Relaxed structures: I-42d CuBS2(103) on F-43m InSb(100)

3 cells of CuBS2(103) on 6 of InSb(100), with [3-1-1] along [01-1]; the film is strained by +2.3% and −3.9% in the plane and +1.1% along its normal. The learned potential PET-MAD placed the film on the substrate, for up to three pairs of terminations. DFT then relaxed up to 6 Å on each side of the interface, with the rest of the substrate held and the rest of the film rigid, and the same atoms of each slab alone.

The interface (B42Cu42In42S84Sb42), relaxed in r2SCAN+rVV10:
252
Lattice="0 9.2313 0 -13.847 -4.6157 0 0 0 56" pbc="T T F"
Sb -13.841 -2.311 6.933
Sb -9.226 2.305 6.933
Sb -4.61 6.92 6.933
In -13.842 -4.061 9.04
In -13.841 -0.571 9.044
In -4.609 -0.571 9.044
In -9.227 0.554 9.04
In -9.225 4.045 9.044
In -4.611 5.17 9.04
Sb -11.536 0.004 10.57
Sb -6.917 0.003 10.569
Sb -2.305 0.004 10.57
Sb -11.532 4.619 10.569
Sb -6.92 4.62 10.57
Sb -2.301 4.619 10.569
In -11.519 -2.302 12.229
In -6.944 -2.302 12.227
In -11.56 2.314 12.227
In -6.903 2.314 12.229
In -2.329 2.313 12.227
In -2.288 6.929 12.229
Sb -9.231 -2.308 13.851
Sb -9.231 2.308 13.851
Sb -4.616 2.308 13.851
Sb 0 2.308 13.851
Sb -4.616 6.923 13.851
Sb 0 6.923 13.851
In -9.231 0 15.483
In -4.616 0 15.483
In 0 0 15.483
In -9.231 4.616 15.483
In -4.616 4.616 15.483
In 0 4.616 15.483
Sb -11.539 0 17.115
Sb -6.923 0 17.115
Sb -2.308 0 17.115
Sb -11.539 4.616 17.115
Sb -6.923 4.616 17.115
Sb -2.308 4.616 17.115
In -11.539 -2.308 18.747
In -6.923 -2.308 18.747
In -11.539 2.308 18.747
In -6.923 2.308 18.747
In -2.308 2.308 18.747
In -2.308 6.923 18.747
Sb -9.231 -2.308 20.378
Sb -9.231 2.308 20.378
Sb -4.616 2.308 20.378
Sb 0 2.308 20.378
Sb -4.616 6.923 20.378
Sb 0 6.923 20.378
In -9.231 0 22.01
In -4.616 0 22.01
In 0 0 22.01
In -9.231 4.616 22.01
In -4.616 4.616 22.01
In 0 4.616 22.01
Sb -11.539 0 23.642
Sb -6.923 0 23.642
Sb -2.308 0 23.642
Sb -11.539 4.616 23.642
Sb -6.923 4.616 23.642
Sb -2.308 4.616 23.642
In -11.86 -2.283 25.211
In -2.42 6.907 25.241
In -11.553 2.311 25.293
In -6.845 2.313 25.276
In -2.436 2.293 25.331
In -6.777 6.891 25.274
Sb -9.267 -2.067 26.646
Sb -0.111 7.047 26.789
Sb -9.168 2.208 26.863
Sb -0.149 2.725 26.982
Sb -4.683 2.477 27.148
Sb -4.566 6.89 27.094
In -9.732 4.731 27.966
In -13.352 -4.355 28.08
In -5.689 0.06 28.265
In -13.095 0.461 28.647
In -10.279 0.224 28.654
In -3.634 4.718 28.832
Sb -7.824 -1.634 29.111
Sb -11.524 3.613 29.678
Sb -1.355 3.835 30.361
Cu -8.893 -0.21 30.861
Cu -13.812 1.278 31.077
S -5.393 0.332 31.202
S -0.77 7.989 31.245
Cu -4.228 7.764 31.329
S -9.818 1.725 31.385
S -13.038 -2.464 31.611
S -8.524 5.302 31.592
S -4.166 3.775 31.653
Cu -12.717 4.55 31.696
Cu -3.671 1.616 31.873
Cu -8.252 3.171 31.987
B -2.589 4.622 32.284
S -7.724 -1.135 32.618
S -12.297 0.403 32.573
S -3.046 6.484 32.593
B -12.086 -1.441 32.706
B -7.51 6.242 32.718
B -6.262 0.146 32.931
B -1.621 7.811 32.88
B -10.812 1.639 32.98
S -2.405 0.392 33.327
Cu -0.614 1.816 33.393
S -7.028 1.899 33.407
S -11.611 3.43 33.371
Cu -9.893 4.917 33.396
Cu -5.39 3.405 33.473
S -10.954 -2.256 33.945
S -1.729 3.851 33.85
S -6.362 5.461 33.959
Cu -9.111 -1.08 34.344
Cu -13.748 0.451 34.275
Cu -4.483 6.606 34.28
S -5.196 -0.477 34.42
S -0.586 7.215 34.431
S -9.825 1.038 34.516
B -3.622 0.556 34.852
B -8.252 2.053 34.914
B -12.851 3.597 34.869
S -13.369 -3.753 35.172
S -4.152 2.419 35.175
S -8.762 3.947 35.188
B -2.755 3.697 35.506
B -12 -2.457 35.57
B -7.39 5.242 35.582
S -8.15 -2.239 36.025
S -12.784 -0.703 35.997
S -3.538 5.451 35.988
Cu -6.517 -0.732 36.19
Cu -11.182 0.804 36.242
Cu -1.916 6.959 36.19
S -2.855 -0.234 36.491
S -7.458 1.297 36.523
S -12.086 2.841 36.514
Cu -0.987 0.911 36.872
Cu -5.602 2.45 36.872
Cu -10.218 3.989 36.872
S -10.934 -3.086 37.022
S -1.703 3.068 37.022
S -6.319 4.607 37.022
B -9.382 -2.08 37.497
B -0.151 4.074 37.497
B -4.766 5.613 37.497
S -5.258 -1.74 37.799
S -9.874 -0.201 37.799
S -0.643 5.953 37.799
B -3.904 -0.422 38.139
B -8.52 1.116 38.139
B -13.135 2.655 38.139
S -4.674 1.321 38.603
S -9.289 2.859 38.603
S -0.058 9.014 38.603
Cu -12.271 -3.338 38.786
Cu -3.039 2.816 38.786
Cu -7.655 4.355 38.786
S -8.599 -2.841 39.115
S -13.215 -1.302 39.115
S -3.983 4.852 39.115
Cu -6.73 -1.684 39.471
Cu -11.345 -0.145 39.471
Cu -2.114 6.009 39.471
S -7.446 0.473 39.621
S -12.062 2.011 39.621
S -2.831 8.166 39.621
B -1.278 -0.06 40.096
B -5.894 1.479 40.096
B -10.509 3.017 40.096
S -1.77 1.819 40.397
S -6.386 3.358 40.397
S -11.002 4.896 40.397
B -9.647 -3.018 40.737
B -0.416 3.136 40.737
B -5.031 4.675 40.737
S -10.417 -1.275 41.201
S -1.185 4.88 41.201
S -5.801 6.418 41.201
Cu -4.167 -1.318 41.384
Cu -8.782 0.221 41.384
Cu -13.398 1.76 41.384
S -5.111 0.718 41.714
S -9.726 2.257 41.714
S -0.495 8.411 41.714
Cu -3.241 1.875 42.069
Cu -7.857 3.414 42.069
Cu -12.473 4.952 42.069
S -13.189 -2.122 42.219
S -3.958 4.032 42.219
S -8.574 5.57 42.219
B -11.637 -1.117 42.694
B -2.406 5.038 42.694
B -7.021 6.576 42.694
S -7.513 -0.776 42.995
S -12.129 0.762 42.995
S -2.898 6.917 42.995
B -6.159 0.541 43.336
B -10.774 2.08 43.336
B -1.543 8.234 43.336
S -2.306 0.752 43.77
S -6.922 2.291 43.77
S -11.537 3.829 43.77
Cu -0.671 2.244 43.976
Cu -5.287 3.782 43.976
Cu -9.902 5.321 43.976
S -10.86 -1.899 44.307
S -1.629 4.256 44.307
S -6.245 5.794 44.307
Cu -9.001 -0.729 44.704
Cu -13.617 0.81 44.704
Cu -4.385 6.964 44.704
S -5.076 -0.09 44.815
S -9.691 1.449 44.815
S -0.46 7.603 44.815
B -3.513 0.917 45.25
B -8.128 2.455 45.25
B -12.744 3.994 45.25
S -13.308 -3.367 45.608
S -4.077 2.787 45.608
S -8.693 4.325 45.608
B -11.923 -2.125 45.925
B -2.691 4.029 45.925
B -7.307 5.568 45.925
S -7.954 -1.807 46.396
S -12.569 -0.269 46.396
S -3.338 5.886 46.396
Cu -6.32 -0.306 46.675
Cu -10.935 1.232 46.675
Cu -1.704 7.386 46.675
S -2.784 0.178 46.858
S -7.4 1.716 46.858
S -12.016 3.255 46.858
B -9.452 -1.437 47.342
B -0.22 4.717 47.342
B -4.836 6.256 47.342
S -10.838 -2.656 47.436
Cu -0.823 1.286 47.424
Cu -5.438 2.824 47.424
S -1.607 3.498 47.436
Cu -10.054 4.363 47.424
S -6.222 5.037 47.436
B -4.205 0.153 48.093
B -8.82 1.691 48.093
B -13.436 3.23 48.093
S -5.149 -1.45 48.368
S -9.764 0.088 48.368
S -0.533 6.242 48.368
S -4.664 1.505 49.093
S -9.28 3.043 49.093
S -0.049 9.198 49.093
